Relaxed surfaces of Au3SnP7 (P21/m)

Miller indices refer to the conventional cell with roughly a = 6.3 Å, b = 11.0 Å, c = 6.4 Å, beta = 108.8°. A slab's termination, or an adsorbate's site, needn't be the most stable one. Unless it was free, the lattice is the bulk crystal's, which may come from another functional.

A (001) slab (12 Au, 28 P and 4 Sn atoms), relaxed in r2SCAN+rVV10:
44
Lattice="6.3051 0 0 0 11.006 0 0 0 24.2093" pbc="T T F"
P 5.612 6.514 7.142
P 5.612 9.995 7.142
P 2.286 8.255 7.182
Au 0.316 2.752 7.511
Au 2.616 1.02 7.608
Au 2.616 4.483 7.608
P 4.975 0.982 7.789
P 4.975 4.521 7.789
P 1.316 6.453 7.968
P 1.316 10.056 7.968
Sn 4.418 8.255 8.709
Sn 1.931 2.752 9.643
P 4.943 0.856 10.032
P 4.943 4.647 10.032
P 1.384 6.558 10.2
P 1.384 9.951 10.2
P 0.661 0.9 10.894
P 4.174 2.752 10.863
P 0.661 4.603 10.894
Au 3.693 6.611 10.912
Au 6.069 8.255 10.936
Au 3.693 9.898 10.912
Au 0.56 1.108 13.297
Au 4.49 2.752 13.273
Au 0.56 4.395 13.297
P 3.593 6.403 13.315
P 0.08 8.255 13.346
P 3.593 10.106 13.315
P 2.87 1.055 14.009
P 2.87 4.448 14.009
P 5.616 6.359 14.177
P 5.616 10.15 14.177
Sn 2.322 8.255 14.567
Sn 6.14 2.752 15.5
P 2.937 0.95 16.241
P 2.937 4.553 16.241
P 5.583 6.485 16.42
P 5.583 10.024 16.42
Au 1.637 6.523 16.601
Au 1.637 9.986 16.601
Au 3.938 8.255 16.698
P 1.967 2.752 17.027
P 4.946 1.011 17.068
P 4.946 4.492 17.068

A (100) slab (12 Au, 28 P and 4 Sn atoms), relaxed in r2SCAN+rVV10:
44
Lattice="6.427 0 0 0 11.006 0 0 0 24.0197" pbc="T T F"
Sn 0.531 2.752 7.209
P 5.731 6.528 7.198
P 2.404 8.255 7.209
P 5.731 9.981 7.198
Au 2.71 0.948 7.597
Au 2.71 4.555 7.597
P 5.066 0.973 7.824
P 5.066 4.53 7.824
P 1.35 6.475 7.942
P 1.35 10.034 7.942
Au 4.517 8.255 8.544
Au 1.836 2.752 9.671
P 5.019 0.85 10.023
P 5.019 4.653 10.023
P 1.477 6.495 10.162
P 1.477 10.014 10.162
P 4.079 2.752 10.665
P 0.668 0.951 10.752
P 0.668 4.552 10.752
Sn 6.077 8.255 10.798
Au 3.796 6.63 10.861
Au 3.796 9.88 10.861
Au 0.618 1.127 13.158
Sn 4.764 2.752 13.221
Au 0.618 4.376 13.158
P 3.746 6.454 13.268
P 3.746 10.056 13.268
P 0.335 8.255 13.354
P 2.937 0.992 13.858
P 2.937 4.511 13.858
P 5.822 6.353 13.997
P 5.822 10.156 13.997
Au 2.578 8.255 14.348
Au 6.324 2.752 15.476
P 3.064 0.972 16.077
P 3.064 4.531 16.077
P 5.775 6.476 16.195
P 5.775 10.033 16.195
Au 1.704 6.451 16.422
Au 1.704 10.058 16.422
P 5.11 1.025 16.822
P 2.011 2.752 16.81
P 5.11 4.478 16.822
Sn 3.883 8.255 16.81

A (12-1) slab (18 Au, 42 P and 6 Sn atoms), relaxed in r2SCAN+rVV10 with the first 22 atoms held:
66
Lattice="7.4289 0 0 0.2088 15.1004 0 0 0 25.0006" pbc="T T F"
P 2.061 11.129 10.908
P 5.654 11.176 10.919
Au 2.362 8.689 10.965
Sn 5.102 8.606 11.053
P 7.467 5.819 11.264
Au 3.764 6.141 11.282
P 1.758 2.967 11.558
P 5.594 2.982 11.605
P 0.141 7.967 11.734
P 7.287 0.055 12.119
P 1.835 5.04 12.248
P 5.671 5.055 12.294
Au 3.664 1.88 12.57
P 7.391 2.203 12.589
Sn 2.535 14.516 12.8
P 1.984 11.947 12.934
P 5.577 11.994 12.945
Au 5.275 14.434 12.887
Au 3.764 8.531 13.528
P 7.467 8.57 13.848
P 3.781 11.013 13.772
Au 7.483 11.052 14.093
P 6.537 14.694 7.042
P 1.378 14.855 7.028
P 3.783 9.344 7.413
Sn 1.376 12.235 7.352
Au 6.017 12.374 7.455
P 2.047 6.519 7.662
P 5.574 6.493 7.72
Au 7.523 9.835 7.922
P 3.88 11.484 7.944
P 3.682 3.673 8.332
P 2.047 8.545 8.523
P 5.576 8.543 8.452
Au 0.132 5.459 8.765
P 3.788 5.75 8.831
P 1.7 0.432 9.046
P 5.652 0.382 9.002
Sn 6.131 3.025 9.01
Au 1.539 2.895 9.125
Au 0.193 12.216 9.93
P 3.855 12.12 10.049
P 7.586 14.638 10.012
Au 3.863 14.625 10.27
Au 5.971 5.1 14.617
P 5.686 7.611 14.684
P 1.832 7.658 14.754
Sn 1.33 5.051 14.855
P 3.751 2.218 15.042
Au 7.406 2.586 15.121
P 5.633 14.561 15.338
P 2.101 14.601 15.428
P 3.807 4.377 15.52
P 3.808 11.595 15.924
Au 7.591 13.25 15.857
P 1.946 1.548 16.177
P 5.488 1.485 16.198
Au 1.55 10.788 16.41
P 3.879 13.743 16.445
P 5.704 8.44 16.744
P 1.717 8.393 16.851
Sn 6.241 11.051 16.973
Au 6.867 5.351 17.154
Au 3.674 7.121 17.334
P 4.495 4.931 17.489
P 7.385 7.566 17.887

A (12-1) slab (18 Au, 42 P and 6 Sn atoms), relaxed in r2SCAN+rVV10 with the first 22 atoms held:
66
Lattice="7.4289 0 0 0.2088 15.1004 0 0 0 25.0006" pbc="T T F"
P 2.061 11.129 10.908
P 5.654 11.176 10.919
Au 2.362 8.689 10.965
Sn 5.102 8.606 11.053
P 7.467 5.819 11.264
Au 3.764 6.141 11.282
P 1.758 2.967 11.558
P 5.594 2.982 11.605
P 0.141 7.967 11.734
P 7.287 0.055 12.119
P 1.835 5.04 12.248
P 5.671 5.055 12.294
Au 3.664 1.88 12.57
P 7.391 2.203 12.589
Sn 2.535 14.516 12.8
P 1.984 11.947 12.934
P 5.577 11.994 12.945
Au 5.275 14.434 12.887
Au 3.764 8.531 13.528
P 7.467 8.57 13.848
P 3.781 11.013 13.772
Au 7.483 11.052 14.093
P 6.52 14.693 7.038
P 1.363 14.838 7.037
P 3.777 9.341 7.421
Sn 1.382 12.231 7.399
Au 6.035 12.353 7.445
P 2.024 6.508 7.695
P 5.571 6.49 7.735
Au 7.516 9.841 7.926
P 3.887 11.483 7.944
P 3.678 3.673 8.341
P 2.035 8.55 8.524
P 5.569 8.55 8.451
Au 0.102 5.481 8.8
P 3.777 5.752 8.825
P 1.699 0.439 9.045
P 5.645 0.387 9
Sn 6.129 3.035 9.012
Au 1.524 2.904 9.121
Au 0.19 12.231 9.958
P 7.583 14.648 10.011
P 3.853 12.124 10.051
Au 3.864 14.624 10.27
Au 5.96 5.101 14.617
P 5.68 7.621 14.691
P 1.827 7.654 14.752
Sn 1.316 5.043 14.859
P 3.748 2.215 15.031
Au 7.415 2.563 15.077
P 5.637 14.566 15.338
P 2.112 14.593 15.428
P 3.788 4.367 15.499
P 3.801 11.625 15.916
Au 7.601 13.298 15.906
P 1.943 1.554 16.149
P 5.493 1.499 16.168
Au 1.597 10.788 16.439
P 3.889 13.767 16.447
Sn 6.266 11.015 16.739
P 1.71 8.396 16.849
P 5.679 8.437 16.759
Au 6.839 5.39 17.149
Au 3.64 7.083 17.339
P 4.475 4.9 17.476
P 7.376 7.597 17.898

A (011) slab (12 Au, 28 P and 4 Sn atoms), relaxed in r2SCAN+rVV10:
44
Lattice="6.3051 0 0 -2.0517 12.5789 0 0 0 24.244" pbc="T T F"
P 3.462 2.677 6.918
Au 2.972 4.787 7.81
Au 2.857 9.493 7.842
P -1.177 10.076 7.818
P 0.533 1.329 7.902
Au 5.383 3.285 8.202
P -0.736 7.943 8.21
Sn 1.736 12.085 8.283
P 2.477 1.848 8.725
P 1.267 8.288 8.989
P 2.312 6.376 9.343
P 5.985 0.305 9.652
P -1.433 10.889 9.894
P -0.572 4.771 10.078
Sn 4.522 7.165 10.5
P 0.635 11.333 10.54
P 1.456 5.038 10.878
Au 2.58 2.792 11.021
P 1.367 9.302 10.981
P 4.904 3.345 11.543
Au 3.692 9.571 11.666
Au 0.191 1.449 11.773
Au -0.191 8.181 12.471
Au 2.613 0.059 12.578
P 1.401 6.285 12.701
Au 3.725 6.838 13.223
P 4.938 0.327 13.263
P 4.849 4.592 13.366
Sn 1.783 2.465 13.744
P 3.618 10.876 13.704
P 0.572 4.859 14.166
P -0.619 11.32 14.35
P 0.32 9.325 14.592
P 3.993 3.254 14.901
P 5.038 1.342 15.255
P 3.828 7.782 15.519
P 0.736 1.687 16.034
Au 0.922 6.345 16.042
Sn 2.517 10.123 15.961
P -0.533 8.3 16.342
Au 3.448 0.136 16.402
Au 3.333 4.843 16.434
P -0.875 12.132 16.426
P 2.843 6.952 17.326

A (010) slab (12 Au, 28 P and 4 Sn atoms), relaxed in r2SCAN+rVV10:
44
Lattice="7.4289 0 0 0.2088 10.3388 0 0 0 25.286" pbc="T T F"
P 3.951 7.948 7.157
Sn 1.456 8.814 7.474
Au 6.003 9.068 7.485
P 2.151 5.568 8.738
P 5.626 5.531 8.815
P 5.795 0.629 8.923
P 0.065 1.951 8.897
P 1.742 0.561 8.993
P 3.908 6.914 9.043
Au 0.194 6.952 9.043
Au 3.764 1.747 9.251
P 3.807 3.54 10.768
P 1.973 4.756 10.775
P 7.602 8.641 10.803
P 5.799 9.878 10.842
P 5.628 4.775 10.868
P 1.984 9.895 10.949
Au 0.065 3.232 11.064
Au 3.88 8.383 11.06
Sn 6.122 1.374 12.65
P 3.665 2.335 12.62
Au 5.253 6.446 12.627
Sn 2.512 6.543 12.636
Au 1.434 1.277 12.659
P 7.484 7.504 12.667
Au 7.49 3.214 14.226
Au 3.884 8.401 14.222
P 5.594 4.726 14.337
P 1.98 4.708 14.444
P 2.018 9.944 14.418
P 3.783 3.472 14.483
P 0.197 8.709 14.518
P 5.792 9.926 14.511
Au 0.153 6.916 16.035
P 0.089 1.745 16.243
Au 3.804 1.782 16.243
P 5.561 5.73 16.293
P 2.185 5.798 16.363
P 3.884 7.12 16.389
P 1.807 0.362 16.471
P 5.761 0.398 16.548
Sn 5.066 3.645 17.812
Au 2.185 3.899 17.801
P 0.132 2.779 18.129

A (12-1) slab (18 Au, 42 P and 6 Sn atoms), relaxed in r2SCAN+rVV10:
66
Lattice="7.4289 0 0 0.2088 15.1004 0 0 0 26.1485" pbc="T T F"
P 0.01 0.427 7.119
Au 3.955 14.963 7.739
P 6.121 14.615 8.276
P 1.786 14.725 8.295
P 3.775 9.288 8.531
Sn 1.403 12.166 8.645
Au 6.121 12.226 8.629
P 2.045 6.434 8.816
P 5.576 6.448 8.878
Au 7.535 9.774 8.978
P 3.903 11.425 9.074
P 3.695 3.612 9.404
P 5.575 8.524 9.549
P 2.036 8.477 9.623
Au 0.111 5.418 9.896
P 3.792 5.682 9.953
Sn 6.1 3.003 10.161
P 5.617 0.4 10.31
P 1.759 0.475 10.344
Au 1.502 2.916 10.26
P 3.875 12.148 11.174
Au 0.228 12.244 11.199
P 7.614 14.663 11.244
Au 3.885 14.66 11.568
Au 2.372 8.64 12.049
P 2.137 11.076 12.017
Sn 5.098 8.612 12.136
P 5.645 11.204 12.107
P 7.457 5.779 12.358
Au 3.764 6.145 12.384
P 1.773 2.946 12.738
P 5.591 2.986 12.772
P 0.133 7.936 12.786
P 7.296 0.086 13.363
P 1.838 5.036 13.376
P 5.656 5.076 13.41
Au 3.665 1.877 13.765
P 7.401 2.243 13.791
P 1.993 11.918 14.042
Sn 2.539 14.51 14.012
P 5.501 12.047 14.132
Au 5.266 14.482 14.1
Au 3.753 8.462 14.58
P 7.453 8.459 14.904
Au 7.409 10.878 14.95
P 3.762 10.974 14.975
P 5.669 7.547 15.804
P 1.812 7.622 15.839
Au 5.927 5.106 15.889
Sn 1.329 5.018 15.988
P 3.637 2.34 16.195
Au 7.318 2.604 16.253
P 5.602 14.645 16.525
P 2.063 14.598 16.6
P 3.734 4.41 16.745
P 3.734 11.697 17.075
Au 7.531 13.348 17.171
P 1.853 1.574 17.271
P 5.384 1.588 17.333
Au 1.517 10.897 17.519
Sn 6.235 10.956 17.504
P 3.863 13.834 17.617
P 5.851 8.397 17.853
P 1.517 8.507 17.873
Au 3.682 8.16 18.41
P 7.419 7.595 19.029

A (001) slab (18 Au, 42 P and 6 Sn atoms), relaxed in r2SCAN+rVV10 with the first 22 atoms held:
66
Lattice="6.3051 0 0 0 11.006 0 0 0 30.3" pbc="T T F"
Au 0.575 1.112 13.249
Au 4.458 2.752 13.231
Au 0.575 4.391 13.249
P 3.588 6.474 13.376
P 0.203 8.255 13.403
P 3.588 10.035 13.376
P 2.881 1.013 13.964
P 2.881 4.49 13.964
P 5.643 6.367 14.133
P 5.643 10.142 14.133
Sn 2.382 8.255 14.891
Sn 6.125 2.752 15.409
P 2.864 0.864 16.167
P 2.864 4.639 16.167
P 5.626 6.516 16.336
P 5.626 9.993 16.336
P 4.919 0.971 16.924
P 1.999 2.752 16.897
P 4.919 4.532 16.924
Au 1.627 6.615 17.051
Au 4.049 8.255 17.069
Au 1.627 9.894 17.051
P 5.604 6.532 7.151
P 2.297 8.255 7.189
P 5.604 9.977 7.151
Au 0.301 2.752 7.498
Au 2.614 0.995 7.597
Au 2.614 4.508 7.597
P 4.971 0.971 7.784
P 4.971 4.532 7.784
P 1.31 6.464 7.972
P 1.31 10.045 7.972
Sn 4.42 8.255 8.742
Sn 1.933 2.752 9.606
P 4.931 0.841 10.028
P 4.931 4.662 10.028
P 1.392 6.557 10.204
P 1.392 9.952 10.204
P 4.171 2.752 10.831
P 0.66 0.906 10.858
P 0.66 4.597 10.858
Au 3.694 6.642 10.955
Au 6.092 8.255 10.964
Au 3.694 9.867 10.955
Au 4.813 1.139 19.345
Au 2.415 2.752 19.336
Au 4.813 4.364 19.345
P 1.542 6.409 19.442
P 1.542 10.1 19.442
P 4.336 8.255 19.469
P 0.809 1.054 20.096
P 0.809 4.449 20.096
P 3.575 6.344 20.272
P 3.575 10.165 20.272
Sn 0.269 8.255 20.694
Sn 4.087 2.752 21.558
P 0.891 0.961 22.328
P 0.891 4.542 22.328
P 3.535 6.474 22.516
P 3.535 10.035 22.516
Au 5.893 6.498 22.703
Au 5.893 10.011 22.703
Au 1.901 8.255 22.802
P 2.903 1.029 23.149
P 6.21 2.752 23.111
P 2.903 4.474 23.149
